Relaxed crystal structures

K2ScIO6 (Fm-3m), relaxed in r2SCAN:
{"group": "Fm-3m", "cell": {"a": 7.979}, "sites": [["K", "8c", 0.25, 0.25, 0.25], ["Sc", "4b", 0.5, 0.5, 0.5], ["I", "4a", 0, 0, 0], ["O", "24e", 0.2355, 0, 0]]}

ScBe2CN (P3m1), relaxed in r2SCAN:
{"group": "P3m1", "cell": {"a": 3.105, "c": 5.192}, "sites": [["Sc", "1a", 0, 0, 0], ["N", "1b", "1/3", "2/3", 0.291], ["C", "1c", "2/3", "1/3", 0.7441], ["Be", "1b", "1/3", "2/3", 0.6363], ["Be", "1c", "2/3", "1/3", 0.3951]]}

Sc2Be3C3 (P63/mmc), relaxed in r2SCAN:
{"group": "P6_3/mmc", "cell": {"a": 3.204, "c": 17.178}, "sites": [["Sc", "4e", 0, 0, 0.1443], ["C", "4f", "1/3", "2/3", 0.0718], ["Be", "4f", "1/3", "2/3", 0.9633], ["Be", "2c", "1/3", "2/3", 0.25], ["C", "2d", "1/3", "2/3", 0.75]]}

Sc2Be2C2S (R-3m), relaxed in r2SCAN:
{"group": "R-3m", "cell": {"a": 3.317, "c": 25.422}, "sites": [["Sc", "6c", 0, 0, 0.0964], ["C", "6c", 0, 0, 0.2846], ["Be", "6c", 0, 0, 0.3571], ["S", "3b", 0, 0, 0.5]]}

Sc2Be2C2S (P63/mmc), relaxed in r2SCAN:
{"group": "P6_3/mmc", "cell": {"a": 3.315, "c": 16.987}, "sites": [["Sc", "4e", 0, 0, 0.1441], ["C", "4f", "1/3", "2/3", 0.0729], ["Be", "4f", "1/3", "2/3", 0.9644], ["S", "2d", "1/3", "2/3", 0.75]]}

ScBe3P3 (P63/mmc), relaxed in r2SCAN:
{"group": "P6_3/mmc", "cell": {"a": 3.636, "c": 18.245}, "sites": [["Sc", "2a", 0, 0, 0], ["P", "4f", "1/3", "2/3", 0.0895], ["Be", "4f", "1/3", "2/3", 0.6297], ["Be", "2c", "1/3", "2/3", 0.25], ["P", "2d", "1/3", "2/3", 0.75]]}

Sc2(CN2)3 (R-3c), relaxed in SCAN:
{"group": "R-3c", "cell": {"a": 5.948, "c": 28.915}, "sites": [["Sc", "12c", 0, 0, 0.1649], ["C", "18e", 0.3019, 0, 0.25], ["N", "36f", 0.332, 0.0685, 0.2097]]}

Sc2BeC2 (I4/mmm), relaxed in r2SCAN:
{"group": "I4/mmm", "cell": {"a": 3.326, "c": 11.479}, "sites": [["Be", "2a", 0, 0, 0], ["C", "4e", 0, 0, 0.1443], ["Sc", "4e", 0, 0, 0.3424]]}

Sc2Be6C4O (R-3m), relaxed in r2SCAN:
{"group": "R-3m", "cell": {"a": 3.122, "c": 38.441}, "sites": [["Sc", "6c", 0, 0, 0.2034], ["C", "6c", 0, 0, 0.3656], ["C", "6c", 0, 0, 0.0967], ["Be", "6c", 0, 0, 0.3172], ["Be", "6c", 0, 0, 0.0484], ["Be", "6c", 0, 0, 0.4143], ["O", "3b", 0, 0, 0.5]]}
